Relaxed crystal structures

Ge2NF (I-42d), relaxed in r2SCAN:
{"group": "I-42d", "cell": {"a": 6.24, "c": 5.409}, "sites": [["N", "4a", 0, 0, 0], ["F", "4b", 0, 0, 0.5], ["Ge", "8d", 0.1802, 0.25, 0.125]]}
